Relaxed structures from a DFT study of one Li atom on free-standing pristine monolayer 1H-NbS2

They can include metastable forms and reference structures, such as a clean host or a free molecule. Learned potentials proposed many of the starting structures, and made any amorphous part.

A slab (LiNb16S32), relaxed in rev-vdW-DF2:
49
Lattice="13.3287 0 0 -6.6643 11.543 0 0 0 17" pbc="T T F"
S 6.664 3.848 6.227
S -0.003 3.853 6.231
S -3.329 9.617 6.23
S 3.326 9.619 6.232
S 1.662 0.968 6.289
S 5.004 0.961 6.252
S 8.317 0.964 6.264
S 11.658 0.964 6.275
S 3.329 3.857 6.265
S 9.988 3.858 6.264
S -1.676 6.736 6.262
S 1.665 6.733 6.251
S 4.989 6.731 6.266
S 8.335 6.729 6.252
S -0.008 9.626 6.262
S 6.657 9.62 6.289
Nb 3.37 1.929 7.819
Nb 9.987 1.93 7.817
Nb -0.01 1.964 7.81
Nb 6.654 1.959 7.819
Nb -1.645 4.793 7.816
Nb 1.649 4.804 7.815
Nb 5.038 4.786 7.819
Nb 8.296 4.801 7.819
Nb -3.345 7.716 7.818
Nb 0.011 7.69 7.815
Nb 3.327 7.713 7.815
Nb 6.68 7.661 7.819
Nb -4.954 10.555 7.809
Nb -1.69 10.582 7.818
Nb 1.69 10.57 7.816
Nb 4.958 10.569 7.809
S 1.678 0.974 9.384
S 5.008 0.961 9.389
S 8.315 0.964 9.374
S 11.645 0.972 9.397
S 6.664 3.848 9.414
S -0.001 3.853 9.403
S 3.33 3.86 9.375
S 9.987 3.86 9.375
S -1.675 6.735 9.372
S 1.667 6.732 9.381
S 4.987 6.728 9.374
S 8.336 6.725 9.389
S -3.33 9.618 9.407
S -0.006 9.626 9.372
S 3.327 9.618 9.403
S 6.66 9.603 9.385
Li -6.655 11.539 10.773

A slab (LiNb16S32), relaxed in rev-vdW-DF2:
49
Lattice="13.3287 0 0 -6.6643 11.543 0 0 0 17" pbc="T T F"
S 1.67 0.968 6.21
S 8.325 0.966 6.205
S 11.658 0.987 6.245
S 3.335 3.847 6.239
S 6.654 3.848 6.25
S -0.008 3.854 6.237
S 10.003 3.851 6.226
S -1.665 6.733 6.201
S 1.657 6.739 6.239
S 4.995 6.727 6.21
S 8.33 6.737 6.241
S -3.336 9.618 6.24
S 0.001 9.615 6.227
S 3.309 9.613 6.243
S 6.68 9.611 6.236
S 4.994 0.971 6.252
Nb 5.002 10.578 7.742
Nb 0.044 1.922 7.788
Nb 3.308 1.919 7.804
Nb 6.702 1.905 7.804
Nb 9.952 1.928 7.788
Nb -1.672 4.839 7.793
Nb 1.674 4.803 7.795
Nb 4.992 4.832 7.804
Nb 8.346 4.794 7.794
Nb -3.293 7.674 7.792
Nb -0.029 7.689 7.793
Nb 3.358 7.663 7.788
Nb 6.641 7.669 7.786
Nb -4.985 10.615 7.787
Nb -1.647 10.573 7.795
Nb 1.643 10.618 7.788
S 11.661 0.967 9.346
S 1.664 6.742 9.349
S 8.325 6.74 9.345
S -3.341 9.621 9.347
S 3.327 9.62 9.349
S 1.663 0.962 9.385
S 4.994 0.968 9.353
S 8.334 0.961 9.39
S -0.008 3.847 9.352
S 3.333 3.848 9.366
S 6.657 3.849 9.355
S 10.003 3.843 9.361
S -1.666 6.733 9.388
S 4.996 6.736 9.385
S 0.008 9.618 9.362
S 6.666 9.619 9.353
Li 4.99 10.587 10.799

A slab (LiNb16S32), relaxed in rev-vdW-DF2:
49
Lattice="13.3287 0 0 -6.6643 11.543 0 0 0 17" pbc="T T F"
S 3.294 3.875 6.234
S 9.963 3.867 6.227
S -0.03 9.637 6.23
S 6.622 9.64 6.234
S 1.625 0.985 6.276
S 4.96 0.988 6.289
S 8.303 0.98 6.251
S 11.616 0.984 6.263
S -0.043 3.877 6.261
S 6.627 3.876 6.265
S -1.696 6.747 6.25
S 1.623 6.755 6.261
S 4.961 6.754 6.253
S 8.287 6.751 6.266
S -3.374 9.639 6.287
S 3.291 9.646 6.259
Nb 6.671 1.946 7.819
Nb -0.048 1.953 7.818
Nb 3.288 1.982 7.809
Nb 9.953 1.976 7.819
Nb -1.732 4.819 7.818
Nb 1.646 4.815 7.816
Nb 4.95 4.824 7.816
Nb 8.337 4.804 7.818
Nb -3.348 7.68 7.818
Nb -0.048 7.734 7.817
Nb 3.304 7.714 7.816
Nb 6.626 7.731 7.816
Nb -5.069 10.589 7.809
Nb -1.656 10.574 7.808
Nb 1.61 10.602 7.817
Nb 4.982 10.593 7.817
S 1.613 0.992 9.396
S 4.976 0.993 9.383
S 8.307 0.98 9.39
S 11.614 0.984 9.377
S -0.044 3.879 9.379
S 3.295 3.873 9.4
S 6.629 3.879 9.375
S 9.962 3.868 9.413
S -1.694 6.744 9.389
S 8.286 6.748 9.373
S 1.623 6.755 9.373
S 4.963 6.753 9.381
S -3.371 9.622 9.384
S -0.032 9.637 9.405
S 3.292 9.646 9.375
S 6.624 9.639 9.4
Li 3.306 0.017 10.773
